Relaxed structures from a DFT study of the fcc Rh(111) / 2 atomic planes of hcp Ti(0001) / fcc Rh(111) junction

They can include metastable forms and reference structures, such as a clean host or a free molecule. Learned potentials proposed many of the starting structures, and made any amorphous part.

The stack (Rh155Ti26), relaxed in r2SCAN under constraints:
181
Lattice="10.6948 0 0 -5.3474 9.262 0 0 0 38" pbc="T T F"
Rh 0 1.544 6.5
Rh 2.674 1.544 6.5
Rh 5.347 1.544 6.5
Rh 8.021 1.544 6.5
Rh -1.337 3.859 6.5
Rh 1.337 3.859 6.5
Rh 4.011 3.859 6.5
Rh 6.684 3.859 6.5
Rh -2.674 6.175 6.5
Rh 0 6.175 6.5
Rh 2.674 6.175 6.5
Rh 5.347 6.175 6.5
Rh -4.011 8.49 6.5
Rh -1.337 8.49 6.5
Rh 1.337 8.49 6.5
Rh 4.011 8.49 6.5
Rh 1.337 0.772 8.7
Rh 4.011 0.772 8.7
Rh 6.684 0.772 8.7
Rh 9.358 0.772 8.7
Rh 0 3.087 8.7
Rh 2.674 3.087 8.7
Rh 5.347 3.087 8.7
Rh 8.021 3.087 8.7
Rh -1.337 5.403 8.7
Rh 1.337 5.403 8.7
Rh 4.011 5.403 8.7
Rh 6.684 5.403 8.7
Rh -2.674 7.718 8.7
Rh 0 7.718 8.7
Rh 2.674 7.718 8.7
Rh 5.347 7.718 8.7
Rh 5.346 4.631 10.841
Rh 2.661 0.007 10.876
Rh 5.343 0.004 10.856
Rh 8.031 0.005 10.876
Rh 10.684 0.008 10.894
Rh -1.329 2.319 10.894
Rh 1.333 2.304 10.894
Rh 4.009 2.31 10.879
Rh 6.69 2.31 10.868
Rh -2.671 4.635 10.876
Rh -0.003 4.617 10.877
Rh 2.662 4.627 10.869
Rh -1.34 6.943 10.855
Rh 1.338 6.948 10.856
Rh 4.004 6.948 10.878
Rh -4.012 6.957 10.868
Rh 3.995 3.852 13.021
Rh 6.697 3.85 13.02
Rh 0.006 6.16 13.02
Rh 5.347 6.193 13.022
Rh -1.356 8.491 13.022
Rh 1.346 8.505 13.02
Rh 5.339 1.521 13.077
Rh 8.072 1.526 13.068
Rh 1.295 3.823 13.069
Rh -2.65 6.179 13.074
Rh 2.655 6.194 13.076
Rh -4.023 8.545 13.067
Rh -0.001 1.544 13.173
Rh 2.698 1.533 13.168
Rh -1.341 3.887 13.167
Rh 3.987 8.475 13.17
Rh 5.351 4.631 15.135
Rh 0.006 7.721 15.087
Rh 6.754 2.16 15.184
Rh 2.506 4.653 15.183
Rh -3.902 7.087 15.182
Rh 1.461 2.111 15.534
Rh 4.088 2.4 15.457
Rh -1.216 2.525 15.533
Rh 7.914 4.655 15.456
Rh 4.047 6.84 15.458
Rh 5.112 9.26 15.535
Rh -0.189 5.057 15.554
Rh 2.407 8.886 15.559
Rh -2.208 9.218 15.559
Ti 5.401 0.436 16.56
Ti 1.688 6.69 16.561
Ti -1.733 6.777 16.558
Ti 6.181 3.279 17.226
Ti 3.762 4.589 17.219
Ti 6.105 6.025 17.213
Ti 8.039 1.322 17.272
Ti 1.136 3.965 17.27
Ti -3.82 8.616 17.274
Ti 0.006 1.546 17.524
Ti 3.061 1.833 17.696
Ti -1.773 4.055 17.69
Ti 4.069 8.012 17.697
Ti -0.078 6.051 18.888
Ti 1.491 8.492 18.883
Ti -1.407 8.623 18.881
Ti 5.508 1.603 19.315
Ti 2.641 6.003 19.311
Ti -2.81 6.293 19.305
Ti 5.344 4.634 19.365
Ti 1.503 0.582 19.801
Ti 9.122 0.728 19.793
Ti 0.086 3.323 19.791
Ti 3.07 3.33 20.291
Ti 7.612 3.309 20.267
Ti 5.359 7.257 20.296
Rh 0.001 7.725 20.873
Rh -1.345 5.144 21.041
Rh 2.902 7.843 21.048
Rh 3.784 0.909 21.051
Rh 6.845 0.852 21.218
Rh 1.325 5.234 21.221
Rh -2.815 7.812 21.22
Rh 6.701 5.393 21.448
Rh 5.334 3.079 21.451
Rh 4.008 5.42 21.452
Rh 10.66 0.032 21.589
Rh -1.322 2.339 21.588
Rh 1.322 2.294 21.589
Rh -0.013 6.179 23.419
Rh -1.335 8.504 23.418
Rh 1.341 8.486 23.418
Rh 5.349 1.524 23.562
Rh 4.003 3.867 23.633
Rh 6.681 3.855 23.634
Rh -2.659 6.194 23.561
Rh 2.65 6.187 23.562
Rh 5.352 6.18 23.631
Rh 2.71 1.543 23.662
Rh 7.988 1.538 23.669
Rh -1.354 3.902 23.665
Rh 1.342 3.896 23.668
Rh -3.989 8.471 23.665
Rh 3.985 8.462 23.665
Rh -0.004 1.549 23.775
Rh 2.687 0 25.789
Rh 1.347 2.326 25.848
Rh 4.019 2.311 25.812
Rh 6.673 2.309 25.815
Rh 9.341 2.326 25.847
Rh -2.677 4.647 25.813
Rh -0.008 4.649 25.792
Rh 2.667 4.645 25.815
Rh 5.344 4.634 25.83
Rh -4.002 6.948 25.814
Rh 3.997 6.942 25.813
Rh -1.329 6.959 25.759
Rh 1.32 6.954 25.758
Rh 0 9.251 25.759
Rh 2.661 9.253 25.792
Rh 5.346 9.25 25.847
Rh 1.336 0.775 27.98
Rh 4.009 0.775 27.98
Rh 6.683 0.775 27.98
Rh 9.357 0.775 27.98
Rh -0.001 3.091 27.98
Rh 2.672 3.091 27.98
Rh 5.346 3.091 27.98
Rh 8.02 3.091 27.98
Rh -1.338 5.406 27.98
Rh 1.336 5.406 27.98
Rh 4.009 5.406 27.98
Rh 6.683 5.406 27.98
Rh -2.675 7.721 27.98
Rh -0.001 7.721 27.98
Rh 2.672 7.721 27.98
Rh 5.346 7.721 27.98
Rh -0.001 1.547 30.181
Rh 2.672 1.547 30.181
Rh 5.346 1.547 30.181
Rh 8.02 1.547 30.181
Rh -1.338 3.862 30.181
Rh 1.336 3.862 30.181
Rh 4.009 3.862 30.181
Rh 6.683 3.862 30.181
Rh -2.675 6.178 30.181
Rh -0.001 6.178 30.181
Rh 2.672 6.178 30.181
Rh 5.346 6.178 30.181
Rh -4.012 8.493 30.181
Rh -1.338 8.493 30.181
Rh 1.336 8.493 30.181
Rh 4.009 8.493 30.181

The stack (Rh156Ti26), relaxed in r2SCAN under constraints:
182
Lattice="10.6948 0 0 -5.3474 9.262 0 0 0 38" pbc="T T F"
Rh 0 1.544 6.5
Rh 2.674 1.544 6.5
Rh 5.347 1.544 6.5
Rh 8.021 1.544 6.5
Rh -1.337 3.859 6.5
Rh 1.337 3.859 6.5
Rh 4.011 3.859 6.5
Rh 6.684 3.859 6.5
Rh -2.674 6.175 6.5
Rh 0 6.175 6.5
Rh 2.674 6.175 6.5
Rh 5.347 6.175 6.5
Rh -4.011 8.49 6.5
Rh -1.337 8.49 6.5
Rh 1.337 8.49 6.5
Rh 4.011 8.49 6.5
Rh 1.337 0.772 8.7
Rh 4.011 0.772 8.7
Rh 6.684 0.772 8.7
Rh 9.358 0.772 8.7
Rh 0 3.087 8.7
Rh 2.674 3.087 8.7
Rh 5.347 3.087 8.7
Rh 8.021 3.087 8.7
Rh -1.337 5.403 8.7
Rh 1.337 5.403 8.7
Rh 4.011 5.403 8.7
Rh 6.684 5.403 8.7
Rh -2.674 7.718 8.7
Rh 0 7.718 8.7
Rh 2.674 7.718 8.7
Rh 5.347 7.718 8.7
Rh 5.347 0.003 10.846
Rh -1.35 6.948 10.845
Rh 1.341 6.941 10.847
Rh 0.007 0 10.902
Rh 2.653 0.009 10.878
Rh 8.038 0.006 10.869
Rh 1.327 2.317 10.89
Rh 4.001 2.31 10.874
Rh 6.68 2.312 10.872
Rh 9.356 2.303 10.884
Rh -2.669 4.629 10.868
Rh 0 4.614 10.868
Rh 2.672 4.632 10.884
Rh 5.346 4.632 10.858
Rh 4.01 6.952 10.879
Rh 6.68 6.951 10.892
Rh 4.017 3.839 13.047
Rh 6.703 3.853 13.029
Rh -0.013 6.171 12.974
Rh -1.358 8.5 13.002
Rh 1.351 8.492 12.985
Rh -0.003 1.526 13.144
Rh 2.622 1.532 13.081
Rh 5.35 1.511 13.071
Rh 8.002 1.524 13.133
Rh -1.291 3.816 13.059
Rh 1.345 3.877 13.149
Rh -2.665 6.205 13.073
Rh 2.661 6.197 13.105
Rh 5.345 6.191 13.061
Rh 4.017 8.524 13.108
Rh -4.01 8.483 13.23
Rh 0.028 7.784 15.066
Rh 3.969 2.105 15.241
Rh 5.398 4.606 15.206
Rh -2.49 4.667 15.181
Rh 3.948 7.066 15.295
Rh 6.621 2.346 15.382
Rh 2.84 4.662 15.367
Rh 0.247 5.151 15.386
Rh 9.278 2.021 15.455
Rh 1.165 2.47 15.509
Rh 6.668 6.823 15.533
Rh -2.393 8.855 15.488
Rh 2.284 9.138 15.517
Rh -5.115 9.246 15.778
Ti 1.692 6.743 16.634
Ti -1.658 6.789 16.582
Ti 5.417 0.3 16.686
Ti -0.969 3.872 16.965
Ti 2.539 1.247 17.163
Ti 4.706 3.13 17.256
Ti 7.064 4.686 17.276
Ti 4.568 5.94 17.345
Ti 1.868 3.939 17.397
Ti 7.737 1.827 17.494
Ti 3.721 8.573 17.478
Ti -4.158 8.015 17.747
Ti -0.114 1.557 17.955
Ti -0.213 5.946 18.896
Ti -1.52 8.747 19.094
Ti 2.623 5.671 19.338
Ti 1.31 8.198 19.337
Ti 8.49 3.565 19.434
Ti 5.797 1.57 19.472
Ti 3.291 2.791 19.534
Ti 5.633 4.385 19.549
Ti -2.877 6.254 19.662
Ti 0.633 3.622 19.868
Ti 8.669 0.755 20.212
Ti 4.934 7.203 20.156
Ti 1.321 0.698 20.272
Rh -0.556 7.512 21.065
Rh 3.691 0.671 21.304
Rh -1.508 5.031 21.331
Rh 2.704 7.623 21.328
Rh 3.735 5.157 21.45
Rh 1.076 5.462 21.398
Rh -3.283 7.888 21.363
Rh 6.405 0.444 21.532
Rh -0.569 2.346 21.456
Rh 7.525 2.834 21.463
Rh 2.174 2.833 21.638
Rh 4.963 2.896 21.598
Rh 6.383 5.377 21.579
Rh 4.982 8.961 21.787
Rh -1.681 8.282 23.615
Rh 7.684 1.309 23.718
Rh -1.693 3.623 23.681
Rh -2.979 5.958 23.743
Rh -0.342 5.974 23.687
Rh 2.352 5.972 23.701
Rh 0.98 8.255 23.716
Rh 2.324 1.313 23.751
Rh 5.006 1.32 23.754
Rh 3.65 3.646 23.785
Rh 0.967 3.682 23.759
Rh 6.334 3.664 23.768
Rh 5.004 5.986 23.752
Rh -4.322 8.259 23.841
Rh -0.333 1.343 23.866
Rh 3.636 8.265 23.855
Rh -0.36 4.425 25.932
Rh 2.32 4.424 25.95
Rh 7.679 4.422 25.943
Rh -1.675 6.745 25.926
Rh 0.991 6.73 25.937
Rh -0.347 9.042 25.931
Rh 0.995 2.112 25.964
Rh 3.662 2.099 25.958
Rh 6.34 2.094 25.954
Rh 9.005 2.102 25.959
Rh 5.004 4.424 25.963
Rh 3.665 6.731 25.97
Rh 6.35 6.728 25.962
Rh -3.011 9.048 25.958
Rh 2.316 9.047 25.957
Rh 5.004 9.045 25.993
Rh 0.993 0.559 28.126
Rh 3.666 0.559 28.126
Rh 6.34 0.559 28.126
Rh 9.014 0.559 28.126
Rh -0.344 2.875 28.126
Rh 2.329 2.875 28.126
Rh 5.003 2.875 28.126
Rh 7.677 2.875 28.126
Rh -1.681 5.19 28.126
Rh 0.993 5.19 28.126
Rh 3.666 5.19 28.126
Rh 6.34 5.19 28.126
Rh -3.018 7.506 28.126
Rh -0.344 7.506 28.126
Rh 2.329 7.506 28.126
Rh 5.003 7.506 28.126
Rh -0.344 1.331 30.327
Rh 2.329 1.331 30.327
Rh 5.003 1.331 30.327
Rh 7.677 1.331 30.327
Rh -1.681 3.647 30.327
Rh 0.993 3.647 30.327
Rh 3.666 3.647 30.327
Rh 6.34 3.647 30.327
Rh -3.018 5.962 30.327
Rh -0.344 5.962 30.327
Rh 2.329 5.962 30.327
Rh 5.003 5.962 30.327
Rh -4.355 8.278 30.327
Rh -1.681 8.278 30.327
Rh 0.993 8.278 30.327
Rh 3.666 8.278 30.327

The stack (Rh155Ti26), relaxed in r2SCAN under constraints:
181
Lattice="10.6948 0 0 -5.3474 9.262 0 0 0 38" pbc="T T F"
Rh 0 1.544 6.5
Rh 2.674 1.544 6.5
Rh 5.347 1.544 6.5
Rh 8.021 1.544 6.5
Rh -1.337 3.859 6.5
Rh 1.337 3.859 6.5
Rh 4.011 3.859 6.5
Rh 6.684 3.859 6.5
Rh -2.674 6.175 6.5
Rh 0 6.175 6.5
Rh 2.674 6.175 6.5
Rh 5.347 6.175 6.5
Rh -4.011 8.49 6.5
Rh -1.337 8.49 6.5
Rh 1.337 8.49 6.5
Rh 4.011 8.49 6.5
Rh 1.337 0.772 8.7
Rh 4.011 0.772 8.7
Rh 6.684 0.772 8.7
Rh 9.358 0.772 8.7
Rh 0 3.087 8.7
Rh 2.674 3.087 8.7
Rh 5.347 3.087 8.7
Rh 8.021 3.087 8.7
Rh -1.337 5.403 8.7
Rh 1.337 5.403 8.7
Rh 4.011 5.403 8.7
Rh 6.684 5.403 8.7
Rh -2.674 7.718 8.7
Rh 0 7.718 8.7
Rh 2.674 7.718 8.7
Rh 5.347 7.718 8.7
Rh 2.649 0 10.885
Rh 5.347 0.006 10.867
Rh 10.693 0 10.923
Rh 1.325 2.304 10.886
Rh 4.003 2.309 10.855
Rh 6.691 2.314 10.854
Rh 9.367 2.295 10.884
Rh -0.001 4.609 10.853
Rh 2.676 4.626 10.867
Rh 5.343 4.64 10.855
Rh 8.012 4.629 10.866
Rh -4.018 6.961 10.885
Rh -1.358 6.956 10.853
Rh 1.353 6.958 10.853
Rh 4.02 6.966 10.884
Rh 2.687 9.26 10.884
Rh 5.357 1.532 13.033
Rh -1.37 3.827 13.027
Rh 3.993 3.86 13.033
Rh 6.69 3.874 13.032
Rh -0.002 6.174 12.954
Rh 2.714 6.164 13.029
Rh -1.35 8.534 13.028
Rh 2.639 1.53 13.086
Rh 8.049 1.522 13.086
Rh 1.338 3.854 13.064
Rh -2.682 6.176 13.063
Rh 5.35 6.212 13.088
Rh 1.339 8.497 13.066
Rh -0.026 1.554 13.228
Rh -3.991 8.507 13.229
Rh 4.013 8.464 13.226
Rh -1.215 5.27 15.139
Rh 1.384 5.577 15.142
Rh -0.177 7.671 15.14
Rh 3.995 2.304 15.194
Rh 6.708 2.311 15.196
Rh 5.347 4.652 15.197
Rh 1.329 2.397 15.43
Rh -3.932 6.913 15.43
Rh 2.613 9.215 15.429
Rh -1.339 2.516 15.644
Rh 3.84 6.842 15.642
Rh -2.497 9.165 15.641
Rh 0.004 0 15.83
Ti 5.32 0.498 16.322
Ti 3.118 4.41 16.332
Ti 7.609 4.358 16.342
Ti 0.249 4.217 16.833
Ti -1.817 6.938 16.833
Ti 1.574 7.373 16.832
Ti 5.349 3.087 17.297
Ti 7.857 1.399 17.39
Ti 2.637 1.757 17.388
Ti 5.553 6.102 17.389
Ti -0.086 1.644 17.832
Ti 3.97 8.362 17.834
Ti -3.875 8.516 17.833
Ti -1.77 3.679 18.947
Ti 3.05 5.884 18.945
Ti -1.267 8.957 18.941
Ti 0.004 6.174 18.965
Ti 6.088 1.674 19.441
Ti 3.758 3.156 19.439
Ti 6.207 4.431 19.441
Ti 1.083 3.793 19.514
Ti -2.598 6.43 19.514
Ti 1.526 8.298 19.518
Ti 8.967 0.933 20.135
Ti 1.679 1.032 20.131
Ti 5.407 7.295 20.134
Rh -1.15 5.153 21.111
Rh 1.463 5.687 21.11
Rh -0.305 7.681 21.112
Rh 4.045 0.886 21.185
Rh -0.206 2.626 21.178
Rh 7.909 3.054 21.188
Rh 4.096 5.318 21.187
Rh 3.183 7.766 21.18
Rh -2.966 8.131 21.176
Rh 6.78 0.629 21.492
Rh 2.508 3.076 21.491
Rh 5.349 3.087 21.512
Rh 6.763 5.555 21.491
Rh 0.005 0.002 21.645
Rh -1.345 3.835 23.501
Rh 0 6.173 23.497
Rh 2.698 6.178 23.502
Rh -1.353 8.508 23.501
Rh 2.662 1.533 23.597
Rh 5.35 1.532 23.641
Rh 8.036 1.537 23.599
Rh 1.317 3.896 23.613
Rh 4.001 3.861 23.64
Rh 6.693 3.864 23.64
Rh -2.63 6.171 23.613
Rh 5.346 6.189 23.599
Rh 1.314 8.453 23.613
Rh 0.008 1.577 23.687
Rh -3.985 8.464 23.687
Rh 3.977 8.479 23.686
Rh 1.335 2.324 25.813
Rh 4.002 2.312 25.818
Rh 6.689 2.307 25.819
Rh 9.356 2.314 25.81
Rh -2.666 4.635 25.799
Rh -0.015 4.636 25.779
Rh 2.664 4.633 25.799
Rh 5.35 4.636 25.818
Rh -4.001 6.941 25.813
Rh 1.338 6.928 25.78
Rh 4.009 6.942 25.808
Rh -1.324 6.954 25.78
Rh 0 9.249 25.799
Rh -2.671 9.261 25.808
Rh 2.665 9.254 25.813
Rh 5.347 9.259 25.832
Rh 1.338 0.77 27.978
Rh 4.012 0.77 27.978
Rh 6.686 0.77 27.978
Rh 9.36 0.77 27.978
Rh 0.002 3.086 27.978
Rh 2.675 3.086 27.978
Rh 5.349 3.086 27.978
Rh 8.023 3.086 27.978
Rh -1.335 5.401 27.978
Rh 1.338 5.401 27.978
Rh 4.012 5.401 27.978
Rh 6.686 5.401 27.978
Rh -2.672 7.717 27.978
Rh 0.002 7.717 27.978
Rh 2.675 7.717 27.978
Rh 5.349 7.717 27.978
Rh 0.002 1.542 30.179
Rh 2.675 1.542 30.179
Rh 5.349 1.542 30.179
Rh 8.023 1.542 30.179
Rh -1.335 3.857 30.179
Rh 1.338 3.857 30.179
Rh 4.012 3.857 30.179
Rh 6.686 3.857 30.179
Rh -2.672 6.173 30.179
Rh 0.002 6.173 30.179
Rh 2.675 6.173 30.179
Rh 5.349 6.173 30.179
Rh -4.009 8.488 30.179
Rh -1.335 8.488 30.179
Rh 1.338 8.488 30.179
Rh 4.012 8.488 30.179

The stack (Rh155Ti26), relaxed in r2SCAN under constraints:
181
Lattice="10.6948 0 0 -5.3474 9.262 0 0 0 38" pbc="T T F"
Rh 0 1.544 6.5
Rh 2.674 1.544 6.5
Rh 5.347 1.544 6.5
Rh 8.021 1.544 6.5
Rh -1.337 3.859 6.5
Rh 1.337 3.859 6.5
Rh 4.011 3.859 6.5
Rh 6.684 3.859 6.5
Rh -2.674 6.175 6.5
Rh 0 6.175 6.5
Rh 2.674 6.175 6.5
Rh 5.347 6.175 6.5
Rh -4.011 8.49 6.5
Rh -1.337 8.49 6.5
Rh 1.337 8.49 6.5
Rh 4.011 8.49 6.5
Rh 1.337 0.772 8.7
Rh 4.011 0.772 8.7
Rh 6.684 0.772 8.7
Rh 9.358 0.772 8.7
Rh 0 3.087 8.7
Rh 2.674 3.087 8.7
Rh 5.347 3.087 8.7
Rh 8.021 3.087 8.7
Rh -1.337 5.403 8.7
Rh 1.337 5.403 8.7
Rh 4.011 5.403 8.7
Rh 6.684 5.403 8.7
Rh -2.674 7.718 8.7
Rh 0 7.718 8.7
Rh 2.674 7.718 8.7
Rh 5.347 7.718 8.7
Rh -0.004 0.019 10.844
Rh 3.988 6.95 10.821
Rh -3.995 6.95 10.82
Rh 2.681 0.013 10.871
Rh 8.01 0.016 10.862
Rh -1.332 2.319 10.919
Rh 1.329 2.32 10.925
Rh 4.008 2.322 10.897
Rh 6.68 2.323 10.895
Rh -0.005 4.625 10.913
Rh 2.661 4.607 10.87
Rh 5.343 4.624 10.874
Rh 8.026 4.602 10.865
Rh -1.332 6.939 10.866
Rh 1.325 6.939 10.861
Rh -0.004 9.253 10.869
Rh 5.343 6.249 12.894
Rh -2.648 6.12 12.963
Rh 2.641 6.129 12.981
Rh -4.035 8.562 12.985
Rh 4.021 8.554 12.984
Rh 2.671 1.562 13.112
Rh 5.345 1.551 13.099
Rh 8.027 1.569 13.096
Rh -0.002 6.167 13.125
Rh -1.372 8.454 13.099
Rh 1.354 8.464 13.065
Rh -1.335 3.849 13.198
Rh 1.32 3.863 13.195
Rh 4.027 3.883 13.22
Rh 6.651 3.889 13.212
Rh 0.008 1.561 13.261
Rh -3.403 7.245 15.039
Rh 3.448 7.249 15.069
Rh 6.762 0.704 15.237
Rh 5.328 5.405 15.209
Rh 4.002 0.717 15.284
Rh 0.066 7.715 15.347
Ti 5.384 2.844 15.4
Rh 2.679 3.105 15.4
Rh 7.998 3.171 15.429
Rh 9.435 0.556 15.516
Rh -1.38 5.449 15.481
Rh 1.475 5.444 15.551
Rh 1.394 0.551 15.684
Rh -0.009 3.03 15.871
Ti 5.383 7.84 16.542
Ti 7.135 5.163 16.699
Ti 3.594 5.015 16.811
Ti -2.15 7.954 16.77
Ti 2.31 7.992 16.861
Ti 5.388 0.24 17.305
Ti 7.974 1.545 17.295
Ti 2.922 1.831 17.39
Ti -0.037 6.211 17.404
Ti 0.033 1.316 17.744
Ti -1.451 3.867 17.907
Ti 1.337 3.896 17.916
Ti 5.302 6.1 18.846
Ti 6.477 3.313 18.948
Ti -3.61 8.685 19.047
Ti 2.28 6.403 19.178
Ti -2.799 5.936 19.432
Ti -0.822 7.853 19.441
Ti 4.208 8.492 19.391
Ti 1.591 9.229 19.441
Ti 3.77 4.006 19.542
Ti 4.472 1.292 19.611
Ti 8.974 2.036 20.104
Ti 1.628 2.136 20.21
Ti -0.112 5.043 20.228
Rh -2.442 4.23 21.132
Rh 5.594 4.656 21.095
Rh 3.866 6.69 21.131
Rh 6.477 7.152 21.073
Rh 0.118 0.393 21.157
Rh 6.61 2.195 21.216
Rh 2.129 4.547 21.24
Rh 2.725 0.017 21.266
Rh 1.201 7.01 21.307
Rh 3.855 2.458 21.538
Rh -1.481 6.786 21.495
Rh -0.038 9.235 21.547
Rh 2.796 9.258 21.483
Rh -0.104 3.026 21.674
Rh 6.653 3.822 23.503
Rh 2.613 6.147 23.542
Rh 5.307 6.147 23.518
Rh -4.05 8.478 23.523
Rh 2.613 1.521 23.64
Rh 7.994 1.532 23.609
Rh -0.047 6.136 23.623
Rh -2.759 6.15 23.636
Rh 3.991 8.43 23.621
Rh -0.043 1.479 23.711
Rh 5.304 1.532 23.67
Rh 1.317 3.841 23.714
Rh -1.414 3.867 23.707
Rh 3.987 3.875 23.657
Rh -1.388 8.459 23.667
Rh 1.316 8.472 23.674
Rh 1.294 0.744 25.839
Rh 9.316 0.739 25.833
Rh 3.964 0.755 25.847
Rh 6.653 0.752 25.844
Rh 2.637 3.07 25.84
Rh 5.307 3.076 25.829
Rh 7.974 3.064 25.828
Rh -1.39 5.385 25.837
Rh 1.294 5.382 25.833
Rh 3.968 5.396 25.81
Rh 6.629 5.37 25.804
Rh -2.728 7.689 25.822
Rh -0.044 7.689 25.845
Rh 2.643 7.69 25.827
Rh 5.317 7.688 25.804
Rh -0.049 3.063 25.857
Rh 1.292 2.292 28.004
Rh 3.965 2.292 28.004
Rh 6.639 2.292 28.004
Rh 9.313 2.292 28.004
Rh -0.045 4.608 28.004
Rh 2.629 4.608 28.004
Rh 5.302 4.608 28.004
Rh 7.976 4.608 28.004
Rh -1.382 6.923 28.004
Rh 1.292 6.923 28.004
Rh 3.965 6.923 28.004
Rh 6.639 6.923 28.004
Rh -2.719 9.239 28.004
Rh -0.045 9.239 28.004
Rh 2.629 9.239 28.004
Rh 5.302 9.239 28.004
Rh -0.045 1.521 30.204
Rh 2.629 1.521 30.204
Rh 5.302 1.521 30.204
Rh 7.976 1.521 30.204
Rh -1.382 3.836 30.204
Rh 1.292 3.836 30.204
Rh 3.965 3.836 30.204
Rh 6.639 3.836 30.204
Rh -2.719 6.152 30.204
Rh -0.045 6.152 30.204
Rh 2.629 6.152 30.204
Rh 5.302 6.152 30.204
Rh -4.056 8.467 30.204
Rh -1.382 8.467 30.204
Rh 1.292 8.467 30.204
Rh 3.965 8.467 30.204
